Relaxed structures from a DFT study of the reaction Zr* + TaF5(g) → [1 Ta in Zr's place, with 1 F adsorbed]* + ZrF4(g) at a top Zr atom (originally bonded to 6 O) on bare monoclinic ZrO2(-111)

They can include metastable forms and reference structures, such as a clean host or a free molecule. Learned potentials proposed many of the starting structures, and made any amorphous part.

A slab (FO72TaZr35), relaxed in r2SCAN+rVV10 with the first 36 atoms held:
109
Lattice="11.9703 0 0 -4.9808 11.1149 0 0 0 27.5" pbc="T T F"
O 8.003 3.232 6
O 2.352 6.937 6
O -3.298 10.642 6
O 10.682 0.442 6.446
O 5.031 4.147 6.446
O -0.619 7.852 6.446
O 4.436 0.532 6.537
O -1.214 4.237 6.537
O 5.106 7.942 6.537
O 8.232 0.659 6.926
Zr 9.528 2.347 6.899
O 2.582 4.364 6.926
Zr 3.877 6.052 6.899
O -3.069 8.069 6.926
Zr -1.773 9.757 6.899
O 1.8 2.027 7.142
O 8.12 5.732 7.142
O 2.47 9.437 7.142
Zr 3.832 2.599 7.155
Zr -1.819 6.304 7.155
Zr 4.501 10.009 7.155
Zr 6.307 0.128 7.431
Zr 0.589 0.353 7.428
Zr 0.657 3.833 7.431
Zr 6.909 4.058 7.428
Zr 6.976 7.538 7.431
Zr 1.258 7.763 7.428
O 5.876 2.143 7.948
O 0.226 5.848 7.948
O 6.546 9.553 7.948
O -0.562 2.257 8.149
O 5.758 5.962 8.149
O 0.108 9.667 8.149
O 8.593 3.098 8.498
O 2.943 6.803 8.498
O -2.708 10.508 8.498
O 3.77 2.963 9.14
O -1.873 6.684 9.142
O 4.453 10.395 9.128
O 6.694 0.224 9.511
O 1.049 3.917 9.508
O 7.372 7.624 9.511
O 0.241 0.308 9.73
O 6.567 4.018 9.732
O 0.915 7.72 9.743
Zr 5.539 2.071 10.046
Zr -0.111 5.783 10.042
O -1.405 4.182 10.134
O 4.916 7.878 10.146
Zr 6.228 9.471 10.054
O 4.246 0.481 10.187
Zr -0.283 2.285 10.267
Zr 6.04 6.005 10.285
Zr 0.387 9.717 10.302
Zr 8.626 3.63 10.502
Zr 2.973 7.326 10.513
Zr -2.695 11.016 10.528
O 9.764 1.721 10.646
O 4.096 5.428 10.629
O -1.551 9.139 10.609
Zr 8.447 0.122 10.744
Zr 2.793 3.833 10.762
Zr -2.856 7.565 10.785
O 1.743 1.905 11.117
O 8.102 5.609 11.082
O 2.448 9.316 11.074
O 7.31 2.003 11.29
O 1.653 5.684 11.297
O -3.991 9.391 11.3
O 5.149 10.251 11.634
O 4.559 2.94 11.66
O -1.081 6.645 11.669
O -0.268 3.008 12.275
O 6.103 6.607 12.288
O 0.452 10.267 12.321
O 8.998 3.671 12.622
O 3.28 7.353 12.64
O -2.321 11.072 12.618
O 8.154 0.104 12.88
O 2.456 3.749 12.877
O -3.167 7.487 12.912
O 0.113 0.3 13.141
Zr 1.482 1.792 13.393
Zr 7.704 2.11 13.353
Zr 7.782 5.597 13.361
Zr 2.079 5.775 13.366
Zr 2.12 9.272 13.384
Zr -3.555 9.565 13.48
Zr 4.541 3.327 13.631
O 6.577 3.923 13.55
Zr -1.098 7.006 13.643
Zr 5.216 10.757 13.578
O 0.936 7.546 13.675
Ta -1.155 3.582 13.806
O 5.81 1.583 13.929
O 0.126 5.175 13.882
Zr 5.165 7.325 13.889
O 6.469 9.061 13.932
Zr -0.517 10.96 13.947
O -1.551 8.998 14.149
O 9.641 1.824 14.211
O 3.949 5.389 14.238
O 3.356 1.794 14.325
O -2.271 5.346 14.33
O 4.004 9.174 14.322
O 0.185 2.659 14.756
O 6.687 6.413 14.784
O 1.048 10.091 14.812
F -3.222 10.859 15.039

A slab (FO72TaZr35), relaxed in r2SCAN+rVV10 with the first 36 atoms held:
109
Lattice="11.9703 0 0 -4.9808 11.1149 0 0 0 27.5" pbc="T T F"
O 8.003 3.232 6
O 2.352 6.937 6
O -3.298 10.642 6
O 10.682 0.442 6.446
O 5.031 4.147 6.446
O -0.619 7.852 6.446
O 4.436 0.532 6.537
O -1.214 4.237 6.537
O 5.106 7.942 6.537
O 8.232 0.659 6.926
Zr 9.528 2.347 6.899
O 2.582 4.364 6.926
Zr 3.877 6.052 6.899
O -3.069 8.069 6.926
Zr -1.773 9.757 6.899
O 1.8 2.027 7.142
O 8.12 5.732 7.142
O 2.47 9.437 7.142
Zr 3.832 2.599 7.155
Zr -1.819 6.304 7.155
Zr 4.501 10.009 7.155
Zr 6.307 0.128 7.431
Zr 0.589 0.353 7.428
Zr 0.657 3.833 7.431
Zr 6.909 4.058 7.428
Zr 6.976 7.538 7.431
Zr 1.258 7.763 7.428
O 5.876 2.143 7.948
O 0.226 5.848 7.948
O 6.546 9.553 7.948
O -0.562 2.257 8.149
O 5.758 5.962 8.149
O 0.108 9.667 8.149
O 8.593 3.098 8.498
O 2.943 6.803 8.498
O -2.708 10.508 8.498
O 3.766 2.965 9.144
O -1.875 6.682 9.123
O 4.446 10.364 9.144
O 6.697 0.215 9.517
O 1.048 3.893 9.504
O 7.358 7.63 9.505
O 0.255 0.308 9.73
O 6.561 4.007 9.736
O 0.913 7.724 9.74
Zr 5.533 2.077 10.049
Zr -0.085 5.771 10.053
Zr 6.204 9.467 10.05
O 4.242 0.479 10.181
O -1.392 4.175 10.177
O 4.915 7.882 10.217
Zr -0.286 2.285 10.253
Zr 6.045 6.001 10.29
Zr 0.397 9.705 10.295
Zr 8.623 3.612 10.5
Zr 2.95 7.285 10.545
Zr -2.678 11.023 10.513
O 9.74 1.715 10.578
O 4.108 5.423 10.618
O -1.556 9.15 10.625
Zr -2.85 7.539 10.739
Zr 8.45 0.124 10.767
Zr 2.788 3.863 10.786
O 1.744 1.903 11.133
O 8.108 5.596 11.055
O 2.465 9.293 11.093
O 7.308 1.985 11.302
O 1.656 5.676 11.257
O -3.999 9.392 11.299
O -1.127 6.647 11.616
O 4.545 2.927 11.669
O 5.259 10.369 11.676
O -0.322 2.791 12.302
O 6.122 6.566 12.294
O 0.457 10.294 12.296
O 9 3.64 12.618
O 3.256 7.318 12.713
O -2.395 11.079 12.652
O 8.149 0.069 12.885
O 2.444 3.771 12.908
O -3.156 7.455 12.87
Zr 1.474 1.839 13.358
Zr 7.713 2.079 13.373
Zr 7.781 5.553 13.361
O 0.816 7.597 13.447
Zr 2.116 9.232 13.368
Zr -3.59 9.486 13.375
O 6.595 3.874 13.548
Zr 4.545 3.308 13.645
O 0.019 5.154 13.598
Zr 2.072 5.779 13.566
Zr -1.128 6.99 13.593
O 0.253 0.205 13.705
Zr 5.213 10.708 13.654
Ta -1.167 3.582 13.8
Zr 5.166 7.243 13.904
O 6.463 8.97 13.892
Zr -0.486 10.964 13.914
O 5.804 1.554 13.962
O 4.139 5.3 14.131
O 9.622 1.779 14.236
O -1.726 9.09 14.243
O -2.288 5.334 14.349
O 4.013 9.167 14.334
O 3.296 1.743 14.357
O 0.203 2.766 14.766
O 6.729 6.376 14.79
O 1.012 10.034 14.796
F 1.914 6.11 15.468

A slab (FO72TaZr35), relaxed in r2SCAN+rVV10 with the first 36 atoms held:
109
Lattice="11.9703 0 0 -4.9808 11.1149 0 0 0 27.5" pbc="T T F"
O 8.003 3.232 6
O 2.352 6.937 6
O -3.298 10.642 6
O 10.682 0.442 6.446
O 5.031 4.147 6.446
O -0.619 7.852 6.446
O 4.436 0.532 6.537
O -1.214 4.237 6.537
O 5.106 7.942 6.537
O 8.232 0.659 6.926
Zr 9.528 2.347 6.899
O 2.582 4.364 6.926
Zr 3.877 6.052 6.899
O -3.069 8.069 6.926
Zr -1.773 9.757 6.899
O 1.8 2.027 7.142
O 8.12 5.732 7.142
O 2.47 9.437 7.142
Zr 3.832 2.599 7.155
Zr -1.819 6.304 7.155
Zr 4.501 10.009 7.155
Zr 6.307 0.128 7.431
Zr 0.589 0.353 7.428
Zr 0.657 3.833 7.431
Zr 6.909 4.058 7.428
Zr 6.976 7.538 7.431
Zr 1.258 7.763 7.428
O 5.876 2.143 7.948
O 0.226 5.848 7.948
O 6.546 9.553 7.948
O -0.562 2.257 8.149
O 5.758 5.962 8.149
O 0.108 9.667 8.149
O 8.593 3.098 8.498
O 2.943 6.803 8.498
O -2.708 10.508 8.498
O 3.767 2.934 9.143
O -1.863 6.687 9.131
O 4.43 10.376 9.149
O 6.707 0.213 9.527
O 1.046 3.906 9.506
O 7.358 7.631 9.508
O 0.25 0.314 9.728
O 6.549 3.993 9.747
O 0.931 7.734 9.749
Zr -0.108 5.774 10.041
Zr 5.565 2.051 10.061
Zr 6.184 9.495 10.071
O 4.245 0.477 10.195
O -1.399 4.19 10.164
O 4.913 7.87 10.19
Zr -0.303 2.293 10.272
Zr 6.04 5.999 10.275
Zr 0.407 9.721 10.296
Zr 8.605 3.609 10.498
Zr 2.97 7.315 10.522
Zr -2.683 11.021 10.515
O 9.737 1.73 10.575
O 4.08 5.41 10.592
O -1.547 9.146 10.618
Zr 2.801 3.826 10.746
Zr -2.853 7.548 10.735
Zr 8.505 0.114 10.851
O 8.096 5.617 11.026
O 1.704 1.897 11.139
O 2.465 9.319 11.148
O 7.308 1.961 11.343
O 1.63 5.664 11.288
O -3.985 9.392 11.29
O 4.532 2.906 11.674
O -1.079 6.658 11.657
O 5.237 10.329 11.67
O -0.392 2.826 12.338
O 6.063 6.488 12.292
O 0.453 10.281 12.315
O 8.958 3.699 12.561
O 3.245 7.269 12.621
O -2.374 11.061 12.648
O 2.431 3.752 12.861
O -3.174 7.451 12.854
O 8.273 0.139 13.063
Zr 7.761 5.557 13.327
Zr 1.394 1.837 13.363
Zr 7.685 2.158 13.45
Zr 2.024 5.756 13.362
Zr 2.112 9.249 13.406
Zr -3.589 9.477 13.359
O 6.517 3.901 13.541
O 0.25 0.151 13.63
Zr 4.484 3.291 13.646
Zr -1.131 7.016 13.629
O 0.895 7.574 13.652
Ta -1.25 3.605 13.879
O 0.076 5.229 13.862
Zr 5.114 7.164 13.913
O 6.467 8.859 13.862
Zr 5.249 10.53 13.891
Zr -0.506 10.983 13.912
O 5.747 1.58 13.966
O -1.721 9.07 14.241
O 3.9 5.333 14.274
O -2.301 5.4 14.314
O 3.958 8.952 14.347
O 3.247 1.756 14.353
O 9.39 2.378 14.579
O 0.185 2.747 14.757
O 6.682 6.311 14.786
O 1.002 10.069 14.809
F 5.298 11.057 15.73

A slab (FO72TaZr35), relaxed in r2SCAN+rVV10 with the first 36 atoms held:
109
Lattice="11.9703 0 0 -4.9808 11.1149 0 0 0 27.5" pbc="T T F"
O 8.003 3.232 6
O 2.352 6.937 6
O -3.298 10.642 6
O 10.682 0.442 6.446
O 5.031 4.147 6.446
O -0.619 7.852 6.446
O 4.436 0.532 6.537
O -1.214 4.237 6.537
O 5.106 7.942 6.537
O 8.232 0.659 6.926
Zr 9.528 2.347 6.899
O 2.582 4.364 6.926
Zr 3.877 6.052 6.899
O -3.069 8.069 6.926
Zr -1.773 9.757 6.899
O 1.8 2.027 7.142
O 8.12 5.732 7.142
O 2.47 9.437 7.142
Zr 3.832 2.599 7.155
Zr -1.819 6.304 7.155
Zr 4.501 10.009 7.155
Zr 6.307 0.128 7.431
Zr 0.589 0.353 7.428
Zr 0.657 3.833 7.431
Zr 6.909 4.058 7.428
Zr 6.976 7.538 7.431
Zr 1.258 7.763 7.428
O 5.876 2.143 7.948
O 0.226 5.848 7.948
O 6.546 9.553 7.948
O -0.562 2.257 8.149
O 5.758 5.962 8.149
O 0.108 9.667 8.149
O 8.593 3.098 8.498
O 2.943 6.803 8.498
O -2.708 10.508 8.498
O 3.771 2.958 9.138
O -1.883 6.683 9.14
O 4.449 10.361 9.144
O 6.695 0.216 9.513
O 1.043 3.91 9.51
O 7.373 7.625 9.516
O 0.245 0.296 9.737
O 6.563 4.012 9.74
O 0.92 7.727 9.74
Zr 5.54 2.069 10.049
Zr -0.137 5.797 10.082
Zr 6.229 9.461 10.05
O 4.242 0.483 10.189
Zr -0.293 2.292 10.248
O -1.408 4.17 10.162
O 4.92 7.887 10.191
Zr 6.055 6.009 10.289
Zr 0.392 9.706 10.294
Zr 8.616 3.612 10.504
Zr 2.97 7.318 10.514
Zr -2.683 11.014 10.513
O 9.739 1.712 10.583
O 4.1 5.427 10.609
O -1.558 9.156 10.621
Zr 2.796 3.845 10.743
Zr 8.454 0.12 10.761
Zr -2.795 7.511 10.825
O 1.726 1.905 11.102
O 8.099 5.6 11.095
O 2.456 9.311 11.088
O 7.291 1.972 11.3
O 1.662 5.688 11.282
O -3.991 9.368 11.325
O 4.539 2.926 11.668
O -1.099 6.635 11.666
O 5.247 10.347 11.679
O -0.323 2.842 12.294
O 6.085 6.561 12.299
O 0.428 10.254 12.307
O 2.557 0 12.637
O 8.958 3.605 12.597
O 3.266 7.34 12.651
O 8.145 0.081 12.89
O 2.436 3.756 12.853
O -3.138 7.448 12.987
Zr 1.449 1.843 13.334
Zr 7.68 2.085 13.367
Zr 7.767 5.551 13.372
Zr 2.024 5.78 13.355
Zr 2.093 9.248 13.376
Zr -3.605 9.505 13.392
O 6.542 3.893 13.545
Zr 4.504 3.318 13.642
O 0.894 7.55 13.609
O 0.22 0.207 13.676
Zr 5.195 10.703 13.652
Ta -1.196 3.551 13.822
O 0.067 5.147 13.753
O 5.764 1.584 13.949
Zr -1.131 6.989 13.929
Zr 5.14 7.264 13.901
O 6.433 8.969 13.913
Zr -0.523 10.969 13.919
O 9.612 1.798 14.242
O 3.909 5.358 14.24
O -2.33 5.21 14.332
O -1.763 9.226 14.27
O 3.98 9.163 14.344
O 3.27 1.774 14.352
O 0.192 2.721 14.763
O 6.657 6.351 14.793
O 1.011 10.079 14.793
F -0.857 7.031 15.823
